Relaxed structures: TaNb11

Films of TaNb11 with (001) faces were cut to different thicknesses. Each has the bulk's composition, and bare surfaces. The in-plane lattice was held at the bulk's, and all atoms relaxed.

The (001) surface of TaNb11 (Immm), 4.9 Å film, relaxed in r2SCAN:
12
Lattice="4.6691 0 0 0 9.3233 0 0 0 16.2976" pbc="T T F"
Nb 0 0 6.711
Nb 2.335 2.322 6.705
Nb 0 4.662 6.698
Nb 2.335 7.001 6.705
Nb 2.335 0 8.149
Nb 0 2.34 8.149
Ta 2.335 4.662 8.149
Nb 0 6.984 8.149
Nb 0 0 9.587
Nb 2.335 2.322 9.593
Nb 0 4.662 9.599
Nb 2.335 7.001 9.593

The (001) surface of TaNb11 (Immm), 4.9 Å film, relaxed in PBEsol:
12
Lattice="4.6335 0 0 0 9.2328 0 0 0 16.2976" pbc="T T F"
Nb 0 0 6.716
Nb 2.317 2.298 6.709
Nb 0 4.616 6.703
Nb 2.317 6.935 6.709
Nb 2.317 0 8.149
Nb 0 2.316 8.149
Ta 2.317 4.616 8.149
Nb 0 6.917 8.149
Nb 0 0 9.582
Nb 2.317 2.298 9.589
Nb 0 4.616 9.595
Nb 2.317 6.935 9.589

The (001) surface of TaNb11 (Immm), 9.8 Å film, relaxed in r2SCAN:
24
Lattice="4.6691 0 0 0 9.3233 0 0 0 21.2151" pbc="T T F"
Nb 2.335 2.328 6.649
Nb 0 4.662 6.639
Nb 2.335 6.995 6.649
Nb 0 0 6.665
Nb 2.335 0 8.109
Nb 0 2.345 8.11
Ta 2.335 4.662 8.121
Nb 0 6.978 8.11
Nb 0 0 9.738
Nb 2.335 2.319 9.735
Nb 0 4.662 9.745
Nb 2.335 7.004 9.735
Nb 2.335 0 11.471
Nb 0 2.342 11.48
Nb 2.335 4.662 11.477
Nb 0 6.981 11.48
Ta 0 0 13.094
Nb 2.335 2.317 13.106
Nb 0 4.662 13.106
Nb 2.335 7.007 13.106
Nb 2.335 0 14.576
Nb 0 2.333 14.566
Nb 2.335 4.662 14.55
Nb 0 6.99 14.566

The (001) surface of TaNb11 (Immm), 9.8 Å film, relaxed in PBEsol:
24
Lattice="4.6335 0 0 0 9.2328 0 0 0 21.2151" pbc="T T F"
Nb 0 0 6.683
Nb 2.317 2.299 6.669
Nb 0 4.616 6.658
Nb 2.317 6.934 6.669
Nb 2.317 0 8.134
Nb 0 2.32 8.131
Ta 2.317 4.616 8.137
Nb 0 6.913 8.131
Nb 0 0 9.747
Nb 2.317 2.298 9.742
Nb 0 4.616 9.748
Nb 2.317 6.935 9.742
Nb 2.317 0 11.468
Nb 0 2.318 11.473
Nb 2.317 4.616 11.469
Nb 0 6.914 11.473
Ta 0 0 13.078
Nb 2.317 2.297 13.085
Nb 0 4.616 13.081
Nb 2.317 6.936 13.085
Nb 0 2.318 14.546
Nb 2.317 4.616 14.532
Nb 0 6.915 14.546
Nb 2.317 0 14.557

The (001) surface of TaNb11 (Immm), 14.8 Å film, relaxed in r2SCAN:
36
Lattice="4.6691 0 0 0 9.3233 0 0 0 26.1326" pbc="T T F"
Nb 0 0 6.643
Nb 2.335 2.327 6.627
Nb 0 4.662 6.615
Nb 2.335 6.997 6.627
Nb 2.335 0 8.078
Nb 0 2.347 8.081
Ta 2.335 4.662 8.093
Nb 0 6.976 8.081
Nb 0 0 9.725
Nb 2.335 2.318 9.721
Nb 0 4.662 9.73
Nb 2.335 7.005 9.721
Nb 2.335 0 11.43
Nb 0 2.345 11.438
Nb 2.335 4.662 11.437
Nb 0 6.979 11.438
Ta 0 0 13.066
Nb 2.335 2.304 13.066
Nb 0 4.662 13.066
Nb 2.335 7.019 13.066
Nb 2.335 0 14.703
Nb 0 2.345 14.695
Nb 2.335 4.662 14.695
Nb 0 6.979 14.695
Nb 0 0 16.407
Nb 2.335 2.318 16.412
Nb 0 4.662 16.403
Nb 2.335 7.005 16.412
Ta 2.335 4.662 18.04
Nb 2.335 0 18.054
Nb 0 2.347 18.052
Nb 0 6.976 18.052
Nb 0 0 19.489
Nb 2.335 2.327 19.505
Nb 0 4.662 19.518
Nb 2.335 6.997 19.505

The (001) surface of TaNb11 (Immm), 14.8 Å film, relaxed in PBEsol:
36
Lattice="4.6335 0 0 0 9.2328 0 0 0 26.1326" pbc="T T F"
Nb 0 0 6.691
Nb 2.317 2.3 6.673
Nb 0 4.616 6.657
Nb 2.317 6.932 6.673
Nb 2.317 0 8.129
Nb 0 2.323 8.127
Ta 2.317 4.616 8.136
Nb 0 6.909 8.127
Nb 0 0 9.757
Nb 2.317 2.298 9.753
Nb 0 4.616 9.759
Nb 2.317 6.935 9.753
Nb 2.317 0 11.445
Nb 0 2.322 11.451
Nb 2.317 4.616 11.451
Nb 0 6.91 11.451
Ta 0 0 13.066
Nb 2.317 2.287 13.066
Nb 0 4.616 13.066
Nb 2.317 6.946 13.066
Nb 2.317 0 14.688
Nb 0 2.322 14.682
Nb 2.317 4.616 14.682
Nb 0 6.91 14.682
Nb 0 0 16.375
Nb 2.317 2.298 16.38
Nb 0 4.616 16.374
Nb 2.317 6.935 16.38
Nb 2.317 0 18.004
Nb 0 2.323 18.006
Ta 2.317 4.616 17.997
Nb 0 6.909 18.006
Nb 0 0 19.442
Nb 2.317 2.3 19.46
Nb 0 4.616 19.475
Nb 2.317 6.932 19.46
